Relaxed point defects in Mn2FeGe3 (Cmmm)

Each is one defect in a periodic cell, named by the atoms that it adds and removes. Nearby atoms may have rearranged, and its site needn't be the most stable one. Unless it was free, the lattice is the bulk crystal's, which may come from another functional.

One interstitial P atom (Fe12Ge36Mn24P, net moment 73.8 μB), relaxed in r2SCAN with the lattice free:
73
Lattice="-5.0693 -8.6311 -0.0013 -5.0693 8.6311 0.0012 0 -0.0017 -12.2413" pbc="T T T"
Ge -7.603 0.027 -12.236
Ge -2.534 0.014 -11.067
Ge -2.534 2.968 -10.253
Ge -5.051 -7.124 -10.237
Ge -7.603 -2.866 -10.235
Ge -2.534 -2.921 -10.228
Ge -5.118 -1.425 -10.226
Ge -5.086 1.507 -10.235
Ge -7.603 2.909 -10.222
Ge -5.018 7.206 -10.225
Ge -2.534 0.033 -8.472
Fe -5.051 -8.595 -8.206
Mn -6.33 -6.423 -8.202
Mn -3.801 -6.441 -8.166
Fe -7.603 -4.279 -8.179
Ge -5.07 -4.283 -8.176
Fe -2.534 -4.29 -8.18
Mn -8.865 -2.127 -8.168
Mn -6.341 -2.127 -8.168
Mn -3.81 -2.14 -8.205
Mn -1.257 -2.14 -8.205
Ge -7.603 0.032 -8.171
Fe -5.086 0.036 -8.204
Mn -6.335 2.19 -8.164
Mn -3.806 2.208 -8.201
Ge -5.067 4.348 -8.175
Ge -2.534 -2.823 -6.16
Ge -5.027 -1.364 -6.159
Ge -7.603 2.936 -6.158
Ge -5.11 7.267 -6.157
Ge -5.144 -7.186 -6.142
Ge -7.603 -2.886 -6.15
Ge -4.993 1.445 -6.14
Ge -2.534 2.875 -6.127
Mn -3.798 -6.436 -4.156
Mn -8.868 -2.135 -4.151
Mn -6.338 -2.135 -4.151
Ge -7.603 0.028 -4.179
Mn -6.339 2.195 -4.154
Fe -7.603 -4.292 -4.075
Ge -5.057 -4.278 -4.129
Fe -2.534 -4.288 -4.134
Mn -3.811 -2.14 -4.113
Mn -1.256 -2.14 -4.113
Fe -10.115 0.029 -4.111
Fe -5.091 0.029 -4.111
Ge -5.08 4.353 -4.128
Mn -6.336 -6.413 -3.999
Mn -3.8 2.219 -3.998
Ge -2.534 0.023 -3.826
Ge -4.907 -7.217 -2.088
Ge -2.534 -2.919 -2.088
Ge -7.603 -2.801 -2.09
Ge -5.118 -1.437 -2.089
Ge -5.23 1.414 -2.087
Ge -7.603 2.904 -2.087
P -2.534 3.021 -2.096
Ge -5.019 7.195 -2.088
Ge -2.534 0.031 -1.26
Fe -7.603 -4.299 -0.106
Mn -3.78 2.182 -0.145
Mn -1.287 2.182 -0.145
Mn -3.798 -6.438 -0.025
Ge -5.056 -4.278 -0.046
Fe -2.534 -4.284 -0.04
Mn -8.868 -2.132 -0.034
Mn -6.338 -2.132 -0.034
Mn -3.788 -2.101 -0.039
Mn -1.28 -2.101 -0.039
Fe -5.048 0.033 -0.033
Fe -0.02 0.033 -0.033
Mn -6.339 2.193 -0.024
Ge -5.081 4.354 -0.045
